Relaxed structures: AlLu on amorphous ZrO2

The learned potential PET-MAD made the oxide and the electrode by melting and quenching. DFT then relaxed the atoms toward forces of 0.1 eV/Å.

A periodic stack of oxide and electrode (Al26Lu26O84Zr42), relaxed in r2SCAN:
178
Lattice="10.5 0 0 0 10.5 0 0 0 25.2848" pbc="T T T"
Zr 3.221 3.141 0.035
Zr 9.869 9.657 0.102
Zr 0.994 6.609 0.302
O 8.03 8.554 0.534
Zr 6.638 1.631 0.826
Zr 9.952 2.843 0.793
O 5.058 3.339 1.011
O 0.238 4.802 1.048
O 3.41 0.801 1.094
O 0.207 0.738 1.261
O 7.84 3.311 1.306
O 4.943 8.476 1.331
O 0.104 8.22 1.39
Zr 6.579 4.898 1.669
O 4.71 5.968 1.812
O 2.497 3.266 1.95
O 7.052 10.477 2.143
O 2.065 6.505 2.201
Zr 6.963 8.519 2.277
Zr 1.899 0.54 2.431
O 2.589 9.125 2.396
O 7.624 6.404 2.527
O 5.814 1.847 2.719
O 10.284 3.017 2.881
Zr 1.174 4.603 3.014
Zr 3.884 7.551 2.969
Zr 4.22 3.096 3.134
Zr 0.911 8.033 3.307
O 10.389 6.171 3.494
O 5.874 4.39 3.573
O 8.376 8.621 3.776
O 8.764 1.055 3.947
O 3.005 1.469 3.861
O 0.676 10.072 3.869
O 5.629 7.858 3.952
O 2.993 4.528 4.103
Zr 6.729 0.943 4.244
Zr 8.649 6.595 4.342
O 2.579 7.739 4.581
Zr 9.466 2.824 4.828
O 8.287 4.611 4.905
O 5.195 10.214 4.91
O 0.637 4.042 5.048
O 5.079 2.408 5.058
O 10.431 8.005 5.219
Zr 9.576 9.956 5.169
Zr 6.289 4.02 5.601
O 7.503 2.323 5.703
Zr 3.73 0.923 5.769
O 7.593 10.092 5.911
Zr 6.079 8.597 5.982
Zr 2.415 4.253 6.069
O 7.447 6.995 6.052
O 10 1.302 6.234
O 4.496 4.781 6.26
O 2.33 2.263 6.436
Zr 1.78 8.179 6.484
O 2.038 6.135 6.893
O 2.664 10.079 6.908
O 4.361 7.97 6.976
Lu 7.887 1.095 7.551
Lu 1.049 1.054 7.785
Lu 4.385 6.012 7.94
Lu 8.059 6.35 8.012
Al 4.898 1.95 8.417
Al 10.104 8.86 8.376
Lu 4.228 9.455 8.628
Lu 0.844 5.908 8.655
Al 6.822 3.806 8.754
Al 9.546 3.501 8.964
Al 2.607 3.559 9.204
Al 7.28 8.998 9.201
Al 6.364 0.86 10.312
Al 3.213 1.192 10.479
Al 4.984 3.729 10.557
Al 3.097 5.771 10.564
Al 9.162 7.645 10.633
Lu 9.593 0.188 10.713
Lu 1.672 8.418 10.742
Lu 5.909 6.784 10.795
Al 0.72 2.626 10.889
Lu 8.088 3.146 11.626
Lu 0.391 5.406 11.894
Al 4.233 9.23 12.034
Al 2.931 3.501 12.344
Lu 7.156 9.471 12.418
Al 8.022 6.178 12.591
Lu 1.677 0.468 12.893
Lu 5.148 1.612 13.04
Al 5.675 4.602 12.967
Al 3.409 6.563 12.981
Lu 10.074 8.431 13.495
Al 9.033 0.834 13.909
Lu 0.445 3.091 14.228
Lu 6.014 7.312 14.48
Al 1.273 6.081 14.682
Al 9.096 5.784 14.807
Lu 7.544 3.205 14.871
Lu 2.866 8.684 15.021
Lu 3.806 4.472 15.223
Al 6.777 0.141 15.252
Al 3.188 1.277 15.26
Al 0.654 0.14 15.777
Al 9.796 4.207 16.724
Lu 10.341 7.729 16.782
Al 7.481 8.66 16.895
Lu 7.062 5.617 17.196
Al 1.828 5.568 17.28
Lu 1.885 2.626 17.398
Lu 5.495 1.951 17.517
Lu 8.831 1.159 17.565
O 6.604 7.601 18.261
Lu 4.542 8.419 18.304
O 5.95 4.001 18.389
O 5.047 0.118 18.718
O 3.751 2.525 18.741
Zr 0.744 9.907 18.707
O 10.413 7.844 18.911
O 7.197 1.725 19.083
O 7.94 5.477 19.149
O 1.42 1.514 19.19
Zr 4.122 4.636 19.174
O 3.662 6.647 19.155
Zr 10.069 5.599 19.305
O 9.524 0.232 19.492
O 2.733 9.366 19.478
Zr 3.341 0.791 19.863
Zr 1.808 7.389 19.857
Zr 7.356 3.643 20.03
Zr 6.573 0.008 20.2
O 9.634 3.641 20.26
Zr 7.228 7.06 20.328
O 5.453 8.488 20.426
Zr 1.129 3.194 20.514
O 5.872 5.359 20.643
O 7.905 9.009 20.606
O 3.095 4.248 20.832
O 0.961 5.578 20.876
O 9.046 6.446 21.176
O 4.881 0.412 21.321
O 0.661 8.993 21.305
O 5.787 3.008 21.357
O 2.462 1.668 21.509
Zr 9.427 10.031 21.493
O 7.532 0.858 21.829
O 2.79 7.281 21.781
O 7.945 4.123 22.131
O 10.078 1.385 22.228
Zr 4.663 8.056 22.235
O 6.663 7.018 22.345
O 1.095 3.724 22.582
Zr 2.599 5.229 22.56
Zr 9.824 5.211 22.627
Zr 5.971 4.7 22.698
Zr 5.026 1.745 22.873
O 4.446 6.131 23.092
O 3.4 9.464 23.104
Zr 1.385 1.605 23.247
Zr 8.358 2.225 23.23
Zr 1.515 8.474 23.182
O 4.168 3.679 23.316
O 1.007 6.354 23.431
O 8.907 9.147 23.376
O 6.511 2.8 23.938
O 3.347 1.424 24.003
Zr 7.645 7.653 24.043
O 0.871 10.266 24.008
O 9.501 3.587 24.12
O 9.037 6.284 24.115
O 5.445 8.307 24.165
O 5.65 0.503 24.652
O 2.832 5.19 24.948
O 1.269 2.581 25.002
O 6.355 5.769 24.966
O 2.73 7.894 24.988
O 8.56 1.243 25.066
Zr 4.026 9.849 25.103
Zr 4.44 6.636 25.203

A periodic stack of oxide and electrode (Al26Lu26O84Zr42), relaxed in r2SCAN:
178
Lattice="10.5 0 0 0 10.5 0 0 0 25.2448" pbc="T T T"
Zr 3.805 0.158 -0.001
Zr 7.021 1.003 0.238
Zr 2.186 3.853 0.217
O 2.76 1.869 0.523
Zr 8.872 3.499 0.817
Zr 6.756 6.214 1.09
O 2.958 6.681 1.099
O 0.384 4.754 1.173
Zr 8.937 8.799 1.203
Zr 1.745 8.414 1.295
O 5.211 0.932 1.448
O 7.294 2.534 1.624
O 10.207 2.347 1.664
O 10.387 7.174 1.666
O 8.17 0.166 1.945
O 0.166 9.731 1.923
O 3.116 9.89 1.916
O 3.064 3.95 2.102
O 8.354 5.071 2.166
O 7.545 7.801 2.332
O 5.61 5.293 2.473
Zr 3.525 1.984 2.568
Zr 10.067 0.901 2.922
Zr 3.511 5.848 2.951
Zr 10.275 5.637 3.107
O 1.622 1.38 3.215
O 2.18 7.877 3.342
Zr 6.736 0.949 3.418
O 5.727 9.652 3.433
O 5.541 2.708 3.492
Zr 7.009 4.264 3.707
O 4.709 7.334 3.831
Zr 3.773 9.243 3.783
O 8.397 2.2 3.97
O 1.609 5.451 3.981
Zr 6.873 8.192 4.315
O 8.147 9.865 4.305
O 3.872 0.799 4.362
O 9.975 7.164 4.434
O 9.154 4.617 4.607
O 4.051 4.673 4.706
O 7.039 6.163 4.686
O 10.426 0.682 4.991
Zr 1.975 1.27 5.23
Zr 1.317 7.578 5.336
O 6.286 1.112 5.472
Zr 4.861 2.63 5.497
O 2.542 9.416 5.502
O 0.806 3.035 5.627
Zr 9.367 2.732 5.717
O 6.518 3.98 5.74
Zr 2.292 4.46 5.882
Zr 5.145 6.069 5.877
O 3.038 6.699 6.108
O 8.094 8.018 6.126
O 5.455 8.237 6.088
Zr 9.136 9.863 6.052
Zr 8.961 6.11 6.189
O 0.595 5.915 6.543
O 3.053 2.493 6.573
O 0.184 8.759 6.716
O 8.752 1.234 6.909
O 8.876 4.108 7.236
Lu 3.651 8.674 7.3
Lu 6.782 0.895 7.529
Lu 6.769 7.988 7.887
Lu 6.728 4.272 8.051
Lu 3.786 2.696 8.583
Lu 1.472 6.064 8.574
Al 4.51 6.092 8.88
Lu 0.065 9.052 8.899
Al 9.546 4.146 8.985
Al 5.131 10.079 9.488
Al 8.753 6.634 9.613
Al 1.729 0.722 9.876
Al 7.799 9.798 10.049
Al 1.298 3.499 10.053
Al 6.422 1.98 10.272
Lu 3.073 8.421 10.608
Al 6.019 7.257 10.799
Lu 9.361 1.639 10.906
Al 0.389 7.211 11.113
Lu 4.619 4.318 11.193
Al 4.13 1.14 11.322
Lu 9.425 4.749 11.917
Al 0.546 9.877 11.904
Al 2.021 5.388 12.025
Lu 8.44 7.91 12.402
Lu 1.848 2.237 12.62
Lu 5.954 9.817 12.685
Al 6.674 5.494 12.996
Lu 6.732 2.519 13.34
Lu 4.237 7.124 13.33
Al 2.974 9.835 13.345
Al 8.928 0.057 13.594
Al 9.715 2.652 13.882
Lu 0.82 7.747 14.034
Lu 3.943 4.218 14.249
Al 0.849 4.704 14.414
Al 4.038 1.293 14.725
Al 6.729 7.523 14.855
Lu 0.924 0.54 15.282
Lu 8.308 4.929 15.382
Al 8.317 1.483 15.75
Al 2.716 6.441 15.86
Lu 4.405 9.006 16.129
Lu 8.833 8.971 16.233
Al 5.244 5.903 16.402
Lu 5.729 2.75 16.771
Al 0.163 6.275 16.756
Lu 2.071 3.605 17.015
Al 1.387 8.777 16.966
Al 3.182 0.875 17.261
O 4.274 10.02 18.168
O 8.285 8.724 18.322
Lu 9.583 1.635 18.372
Lu 7.316 6.631 18.463
O 0.662 3.083 18.573
Zr 2.605 6.509 18.699
O 3.175 4.508 18.781
O 5.653 2.894 18.917
O 1.672 8.611 18.931
Zr 6.349 9.844 18.923
Zr 10.319 4.803 19.149
O 8.631 3.472 19.218
Zr 10.096 8.434 19.271
O 7.639 0.764 19.568
O 10.11 10.496 19.612
O 6.322 8.036 19.726
Zr 3.771 2.923 19.787
O 9.087 6.529 19.871
O 3.733 7.632 20.139
Zr 3.138 9.678 20.053
O 1.32 5.838 20.249
O 2.701 1.236 20.309
O 6.649 5.405 20.261
Zr 7.019 3.303 20.384
O 5.029 10.35 20.651
Zr 8.839 0.145 21.235
Zr 5.331 7 21.226
O 5.261 2.689 21.527
O 2.544 3.5 21.451
O 10.095 4.292 21.483
O 9.839 8.762 21.471
Zr 8.591 5.92 21.748
O 7.957 1.944 21.784
O 1.976 9.829 21.805
O 10.383 1.161 22.237
Zr 1.935 1.567 22.188
Zr 1.442 5.061 22.17
O 7.161 9.954 22.312
Zr 5.541 0.786 22.409
O 7.531 4.263 22.377
O 7.218 7.177 22.362
O 2.325 7.059 22.503
O 4.665 5.567 22.558
O 10.26 6.55 22.816
O 4.868 8.148 22.824
Zr 0.906 8.424 22.779
Zr 9.392 2.904 22.953
O 3.554 0.951 23.256
O 1.123 3.08 23.555
Zr 5.695 4.055 23.597
Zr 6.745 8.469 23.827
O 5.974 2.127 24.033
Zr 3.682 6.771 24.149
O 9.395 4.526 24.29
O 1.691 5.571 24.282
O 5.591 10.189 24.382
O 8.617 2.02 24.606
O 3.973 4.529 24.722
O 0.333 8.336 24.773
O 2.867 8.843 24.763
O 8.034 9.72 24.885
Zr 10.275 6.221 24.963
O 6.867 4.657 25.075
O 8.298 7.167 25.103
O 5.516 7.278 25.147

A periodic stack of oxide and electrode (Al26Lu26O84Zr42), relaxed in r2SCAN:
178
Lattice="10.5 0 0 0 10.5 0 0 0 25.3467" pbc="T T T"
O 2.664 2.135 0.013
Zr 7.139 9.228 0.098
Zr 4.359 0.617 0.156
Zr 7.473 2.002 0.219
O 5.417 5.31 0.204
Zr 3.68 4.089 0.29
O 1.293 8.248 0.296
O 9.148 8.213 0.294
O 9.203 3.164 0.354
O 5.319 2.543 0.49
O 0.509 0.84 0.896
O 8.489 0.16 0.954
O 2.882 10.26 1.2
O 8.007 5.371 1.305
O 3.095 5.897 1.407
O 0.11 5.966 1.562
Zr 5.105 6.761 1.623
O 5.763 0.161 1.708
O 0.831 3.349 1.802
O 6.848 8.048 1.812
Zr 8.835 7.133 1.965
O 7.365 2.629 2.136
Zr 1.974 8.683 2.124
Zr 2.277 1.572 2.184
O 3.377 3.442 2.242
Zr 9.169 3.731 2.403
O 4.078 8.315 2.4
Zr 9.776 0.196 2.597
Zr 5.276 2.152 2.595
O 10.211 8.592 2.635
Zr 1.739 5.034 2.805
O 5.678 5.998 3.268
O 1.337 10.327 3.355
O 3.888 0.783 3.549
O 9.721 2.014 3.494
Zr 5.207 9.716 3.53
O 1.615 7.273 3.683
O 10.426 4.541 3.978
O 8.62 6.973 4.106
O 4.994 3.3 4.23
O 1.986 2.256 4.318
O 7.857 4.164 4.335
O 6.451 0.958 4.409
O 9.124 10.029 4.427
O 2.765 5.199 4.573
Zr 10.292 8.309 4.79
O 6.564 8.87 4.82
Zr 6.436 6.908 4.851
O 3.75 9.046 4.912
Zr 2.564 0.219 5.221
Zr 6.643 2.813 5.27
Zr 0.107 2.434 5.409
Zr 9.13 5.371 5.428
Zr 2.771 7.153 5.477
Zr 3.346 3.434 5.555
O 4.74 6.679 5.902
O 1.438 8.857 5.919
O 0.277 6.461 5.969
Zr 7.748 10.447 5.984
O 0.852 0.791 6.243
O 3.709 1.483 6.332
O 1.555 3.512 6.503
O 7.411 6.178 6.539
O 9.159 8.821 6.611
O 5.166 3.676 6.677
O 9.469 3.8 6.694
O 6.871 1.667 7.002
Lu 5.386 5.541 7.63
Lu 0.83 5.08 7.654
Lu 0.362 9.79 7.715
Lu 4.941 1.837 8.105
Lu 8.53 2.477 8.174
Lu 8.102 7.731 8.161
Al 6.171 9.878 9.359
Al 3.048 10.15 9.449
Al 0.402 1.485 9.754
Lu 2.769 6.866 9.79
Al 8.772 0.049 9.914
Al 10.163 6.723 9.941
Al 5.701 7.3 9.891
Al 4.738 4.21 10.222
Al 0.402 4.081 10.446
Lu 7.816 4.849 10.51
Lu 2.787 2.141 11.18
Lu 0.761 9.336 11.204
Lu 6.39 1.596 11.478
Lu 7.923 8.262 11.573
Al 2.58 4.927 12.031
Lu 4.342 9.133 11.965
Al 5.612 6.251 12.231
Lu 9.768 2.093 12.498
Lu 10.135 5.834 12.812
Al 4.732 3.707 12.869
Al 2.171 7.354 12.886
Al 1.608 0.558 13.48
Al 4.122 1.054 13.612
Lu 7.349 4.332 13.867
Al 7.406 7.215 14.258
Lu 10.094 8.897 14.382
Lu 2.296 3.349 14.517
Lu 6.417 10.018 14.502
Al 2.951 9.062 14.759
Lu 4.41 6.278 14.929
Al 8.154 1.796 15.128
Al 9.975 3.883 15.104
Al 1.34 6.35 15.184
Al 5.502 2.406 15.359
Al 0.376 1.446 15.65
Al 9.297 6.279 16.033
Al 7.538 8.332 16.675
Al 4.701 8.692 16.688
Al 4.154 4.079 16.801
Al 8.98 10.462 16.788
Lu 3.187 0.962 16.92
Lu 1.34 8.342 17.397
Lu 1.379 4.256 17.647
Lu 8.904 3.002 17.744
Lu 6.654 5.667 17.672
Lu 6.29 0.626 17.861
Zr 3.665 6.48 18.327
O 1.598 6.276 18.538
O 2.025 10.175 18.554
O 7.293 3.906 18.736
O 4.386 1.312 18.872
O 10.344 2.104 18.962
O 10.214 8.433 18.981
Zr 0.052 0.05 19.304
Zr 4 9.596 19.394
O 6.133 9.71 19.466
O 2.077 3.448 19.591
Zr 4.119 3.375 19.611
O 9.736 4.636 19.577
O 6.894 6.39 19.736
Zr 7.824 8.53 19.717
O 4.408 7.647 19.87
Zr 0.273 6.609 20.083
Zr 7.822 4.566 20.594
Zr 0.348 3.146 20.715
O 8.974 10.141 20.695
O 1.603 7.877 20.908
O 0.883 1.005 21.005
O 5.981 3.624 20.965
O 9.024 7.101 21.002
O 3.806 5.242 21.157
Zr 5.381 6.572 21.313
O 8.847 2.792 21.425
O 3.7 2.449 21.459
O 0.838 5.103 21.473
O 3.53 9.933 21.509
O 6.771 8.384 21.733
O 6.546 0.882 21.957
Zr 8.54 0.854 22.226
Zr 2.423 1.109 22.339
O 7.114 5.672 22.383
Zr 5.466 2.595 22.638
Zr 2.489 4.678 22.615
O 4.341 7.799 22.591
Zr 2.261 8.311 22.641
Zr 5.36 9.646 22.738
O 1.332 2.852 22.797
Zr 8.526 7.519 22.932
O 4.29 0.948 23.416
O 0.105 7.998 23.379
O 2.253 6.487 23.544
O 8.465 9.534 23.544
O 4.146 3.901 23.63
O 1.665 10.116 23.556
O 9.791 1.237 23.874
O 7.029 3.306 23.928
O 9.291 5.827 24.068
O 7.039 7.304 24.425
O 6.609 0.551 24.482
Zr 7.33 5.258 24.636
O 5.106 9.158 24.737
Zr 10.35 9.774 24.718
O 1.595 4.502 24.788
Zr 0.592 6.435 24.882
Zr 0.596 2.594 25.014

A periodic stack of oxide and electrode (Al26Lu26O84Zr42), relaxed in r2SCAN:
178
Lattice="10.5 0 0 0 10.5 0 0 0 25.0196" pbc="T T T"
Zr 7.872 5.624 0.05
Zr 6.938 1.96 0.219
O 6.376 4.089 0.283
Zr 4.054 10.377 0.381
O 9.217 2.299 0.477
Zr 4.729 5.396 0.562
O 7.91 0.097 0.917
O 8.532 7.459 1.026
O 3.353 6.675 1.244
O 5.216 1.461 1.271
O 2.655 1.102 1.548
O 5.631 9.206 1.48
O 0.043 9.423 1.527
O 3.7 3.983 1.553
O 0.521 3.813 1.665
O 0.577 6.806 1.738
O 2.999 9.168 1.713
O 8.289 4.739 1.998
Zr 1.986 5.244 2.016
O 5.618 6.224 2.303
O 7.425 2.133 2.42
Zr 9.348 2.853 2.517
Zr 4.222 7.9 2.715
Zr 6.751 0.117 2.84
Zr 3.793 2.287 2.793
Zr 9.564 7.787 2.908
Zr 1.649 10.275 2.89
O 10.428 1.232 3.275
Zr 6.844 5.074 3.435
O 8.301 9.365 3.384
O 2.93 6.436 3.747
O 5.255 3.659 3.82
O 2.541 3.804 3.818
O 5.105 0.99 3.856
O 7.998 6.725 3.951
O 5.65 8.928 4.072
O 2.478 1.199 4.181
O 9.991 3.776 4.223
O 2.965 8.972 4.199
O 0.359 9.105 4.187
O 0.041 6.614 4.363
O 7.59 0.924 4.719
Zr 1.069 2.702 4.988
Zr 3.9 5 5.007
Zr 9.367 10.447 4.985
O 5.63 6.112 5.071
O 7.492 4.075 5.207
Zr 1.649 7.553 5.238
Zr 6.184 2.302 5.282
Zr 6.906 7.856 5.419
Zr 9.499 5.298 5.528
Zr 4.265 9.928 5.563
O 10.311 1.413 5.978
O 8.475 9.024 6.113
O 4.852 1.145 6.412
O 4.812 3.783 6.412
O 2.979 6.179 6.481
O 5.321 8.511 6.6
O 8.001 6.509 6.651
O 1.944 2.906 6.914
Lu 6.655 4.798 7.19
Lu 1.391 4.978 7.557
Lu 9.528 7.899 7.658
Al 1.972 9.517 7.736
Lu 3.854 2.382 7.829
Lu 0.274 1.662 8.027
Lu 4.067 7.419 7.962
Al 7.516 1.894 8.159
Al 9.106 4.192 8.871
Al 7.644 9.825 9.292
Al 5.115 5.117 9.72
Al 10.494 6.365 10.037
Al 5.905 2.562 10.084
Lu 4.501 10.278 10.086
Al 2.603 5.588 10.166
Lu 7.446 6.851 10.203
Al 2.116 8.263 10.21
Al 0.731 3.642 10.385
Al 1.465 0.714 10.557
Lu 8.624 1.644 10.93
Lu 3.385 2.934 11.322
Lu 9.943 9.04 11.344
Al 9.16 4.689 11.764
Al 7.009 9.429 11.87
Lu 4.575 7.252 11.957
Lu 6.296 4.477 12.462
Lu 1.186 6.078 12.74
Lu 2.527 9.816 12.978
Lu 5.556 1.338 13.192
Lu 0.657 2.386 13.177
Lu 8.155 7.142 13.543
Al 8.195 2.613 13.703
Al 3.648 4.55 13.829
Lu 8.792 10.453 14.15
Al 5.799 9.029 14.304
Al 9.575 4.689 14.413
Al 0.302 8.243 14.728
Al 3.155 2.099 14.816
Al 5.748 6.149 14.903
Lu 3.122 7.164 15.138
Al 1.464 4.477 15.434
Al 1.101 0.408 15.459
Al 7.04 4.027 15.498
Al 3.831 10.049 15.697
Al 8.581 8.636 16.25
Lu 6.168 1.186 16.664
Lu 9.618 2.499 16.678
Lu 4.12 4.306 16.913
Lu 9.125 5.866 17.059
Lu 5.795 8.183 17.093
Al 3.129 1.376 17.438
Lu 1.706 8.891 17.576
O 7.927 1.787 18.081
O 6.305 10.153 18.332
O 0.288 2.285 18.492
Zr 7.049 3.705 18.589
O 7.573 5.716 18.577
O 10.403 6.083 18.695
Zr 8.378 10.281 18.665
O 5.085 4.73 18.831
O 2.592 4.76 18.884
O 0.056 9.437 18.923
O 2.627 10.464 18.887
Zr 0.628 4.19 19.233
O 5.198 7.866 19.207
O 2.152 7.651 19.37
Zr 4.576 9.977 19.463
Zr 0.903 0.814 19.761
Zr 3.984 3.144 19.807
Zr 3.738 6.346 19.775
Zr 7.153 7.093 19.901
Zr 0.213 7.548 20.119
O 8.078 8.902 20.158
O 9.452 0.765 20.505
O 4.526 1.254 20.464
O 1.943 2.563 20.493
O 9.423 3.784 20.559
O 6.606 3.353 20.675
O 8.845 6.678 21.003
O 3.736 4.781 21.196
O 5.795 6.311 21.234
O 0.859 5.864 21.252
O 7.12 0.533 21.453
O 1.715 0.278 21.625
O 4.69 9.447 21.565
Zr 8.362 2.227 21.694
O 3.279 7.315 21.764
O 0.106 8.745 21.75
Zr 8.712 9.58 22.047
Zr 9.531 5.164 22.125
Zr 5.736 4.312 22.303
Zr 5.352 0.891 22.37
Zr 2.27 2.019 22.556
O 4.213 2.75 22.581
O 1.317 3.866 22.744
Zr 2.41 5.604 22.835
Zr 5.172 7.643 22.784
Zr 2.326 9.109 22.758
O 7.02 8.594 22.881
O 7.487 5.231 23.03
O 9.08 0.775 23.144
O 9.305 3.368 23.122
O 6.703 2.481 23.173
O 3.422 0.507 23.519
O 4.441 5.613 23.531
O 1.537 7.273 23.597
O 3.976 8.628 24.086
O 9.17 8.992 24.144
O 1.008 1.771 24.244
O 5.989 0.175 24.266
O 9.812 5.737 24.26
O 1.156 9.623 24.32
Zr 0.317 3.636 24.612
O 6.246 6.953 24.769
Zr 10.039 0.359 24.907
O 1.977 4.947 24.884
Zr 0.204 7.798 24.997
Zr 7.176 8.868 24.977

A periodic stack of oxide and electrode (Al26Lu26O84Zr42), relaxed in r2SCAN:
178
Lattice="10.5 0 0 0 10.5 0 0 0 25.5714" pbc="T T T"
Zr 1.386 2.309 0.121
Zr 1.706 7.741 0.4
Zr 6.952 3.093 0.525
Zr 9.362 5.395 0.518
Zr 9.346 0.012 0.623
O 2.75 3.856 0.719
O 5.594 9.938 0.833
O 2.786 1.021 0.963
O 0.389 9.248 1.103
O 0.545 6.352 1.239
O 0.24 3.837 1.268
O 3.206 6.392 1.268
O 8.139 1.483 1.49
O 5.821 7.282 1.538
O 2.897 8.942 1.492
O 5.486 4.441 1.606
O 0.247 1.304 1.668
O 5.63 1.885 1.672
O 8.176 4.197 1.95
O 8.623 6.665 2.113
O 8.26 9.439 2.139
Zr 1.836 4.95 2.219
Zr 6.617 0.138 2.398
Zr 1.699 10.422 2.402
Zr 6.838 5.805 2.698
Zr 4.091 7.807 2.697
Zr 9.545 2.859 2.898
Zr 5.046 3.044 3.263
O 3.319 4.19 3.485
O 3.636 1.55 3.596
Zr 9.082 8.02 3.586
O 5.47 9.209 3.586
O 0.691 3.953 3.734
O 2.522 6.677 3.718
O 0.226 9.293 3.844
O 1.29 1.236 3.955
O 6.531 4.184 4.028
O 5.168 6.592 3.952
O 2.887 9.281 4.092
O 6.069 1.185 4.188
O 8.907 1.341 4.267
O 7.679 6.63 4.47
O 10.391 6.708 4.679
Zr 4.268 0.093 4.833
Zr 2.394 2.724 5.024
O 7.998 9.165 4.991
Zr 3.807 5.567 5.223
Zr 1.449 7.94 5.174
Zr 0.015 0.574 5.352
Zr 6.333 7.879 5.414
O 4.426 3.564 5.549
Zr 7.402 0.604 5.742
Zr 0.02 4.726 5.673
O 0.572 2.471 6.019
O 2.094 4.644 5.984
Zr 7.272 4.586 5.967
O 3.402 1.286 6.204
O 5.602 5.997 6.304
O 2.971 7.13 6.326
O 5.704 9.855 6.258
O 7.005 2.574 6.387
O 0.857 9.504 6.422
O 9.155 0.563 6.983
O 9.057 4.327 7.059
Lu 4.907 2.537 7.387
Al 6.29 6.647 7.982
Lu 8.465 2.321 8.134
Lu 2.179 6.157 8.13
Lu 10.369 9.657 8.336
Lu 5.635 9.614 8.511
Lu 9.28 5.649 8.792
Al 1.324 2.972 9.207
Al 3.046 0.896 9.351
Al 6.545 4.477 9.494
Al 2.733 8.758 9.675
Al 3.796 4.161 9.764
Al 7.925 8.043 10.039
Al 8.314 0.195 10.38
Lu 5.759 1.844 10.41
Lu 4.974 6.932 10.6
Al 8.705 3.197 10.898
Lu 0.338 7.891 11.074
Lu 1.098 4.801 11.405
Al 6.241 9.524 11.429
Al 2.881 2.454 11.503
Lu 0.383 0.976 11.555
Lu 3.575 10.159 12.137
Lu 8.037 5.79 12.161
Al 2.795 7.201 12.545
Lu 4.339 4.642 13.128
Lu 8.723 8.994 13.134
Lu 6.902 1.266 13.442
Lu 5.673 7.708 13.749
Al 1.172 9.373 13.73
Lu 9.692 3.414 13.959
Lu 0.446 6.485 14.18
Lu 2.167 1.776 14.33
Al 6.939 4.303 14.609
Al 4.57 10.306 14.898
Al 9.908 0.73 15.062
Al 8.095 6.787 15.218
Al 3.195 7.035 15.318
Al 4.937 2.65 15.352
Al 2.397 4.476 15.556
Al 7.385 9.68 15.71
Al 9.976 8.752 15.993
Al 7.778 2.193 16.168
Al 5.074 8.305 16.637
Lu 2.201 9.786 16.689
Lu 5.175 5.298 16.86
Al 8.262 4.728 17.018
Al 3.124 2.465 17.267
Lu 0.334 3.101 17.304
Lu 5.554 0.616 17.537
Lu 0.819 6.604 17.62
Lu 7.81 7.534 18.115
O 2.337 9.957 18.766
O 0.739 4.679 18.864
O 10.242 1.778 19.039
Zr 8.225 2.054 18.959
O 4.679 5.02 18.955
O 2.356 6.795 19.192
O 9.772 7.059 19.187
O 6.463 1.107 19.378
Zr 2.742 4.735 19.495
O 6.524 7.06 19.729
Zr 1.391 0.974 19.82
Zr 9.492 5.022 19.943
O 4.62 9.574 20.036
O 7.924 3.654 20.095
Zr 6.306 4.95 20.173
Zr 2.735 8.545 20.269
O 3.081 1.85 20.585
O 0.748 9.612 20.621
Zr 5.02 1.045 20.843
O 8.118 9.061 20.851
O 5.494 3.135 21.022
Zr 9.88 8.116 21.019
Zr 5.997 8.386 21.101
O 2.429 4.488 21.489
O 4.145 7.494 21.536
O 8.859 6.388 21.593
O 10.277 4.182 21.702
O 1.218 7.172 21.757
O 0.932 1.537 21.901
O 6.176 10.325 21.975
O 6.064 5.485 22.106
O 2.767 9.617 22.104
O 8.63 1.322 22.399
Zr 2.675 2.649 22.524
O 4.502 1.64 22.813
O 7.83 3.896 22.834
Zr 7.989 10.032 22.832
Zr 1.019 5.49 22.853
O 9.868 9.137 22.891
Zr 5.805 3.385 23.038
Zr 1.037 10.311 23.03
O 6.872 7.988 23.067
Zr 9.543 2.889 23.203
Zr 7.734 5.978 23.265
Zr 3.443 7.993 23.359
O 3.913 3.964 23.75
O 1.108 3.478 23.872
O 2.474 1.232 24.121
O 9.883 5.709 24.084
O 4.663 9.46 24.175
O 2.345 6.359 24.289
O 1.831 8.914 24.351
O 10.376 1.019 24.592
O 6.122 1.9 24.637
O 4.824 6.976 24.585
O 6.198 4.58 24.765
O 7.903 9.766 24.887
Zr 4.419 0.724 25.011
O 8.786 3.462 25.13
O 7.78 6.679 25.215
Zr 6.326 8.241 25.277
Zr 4.249 5.159 25.397
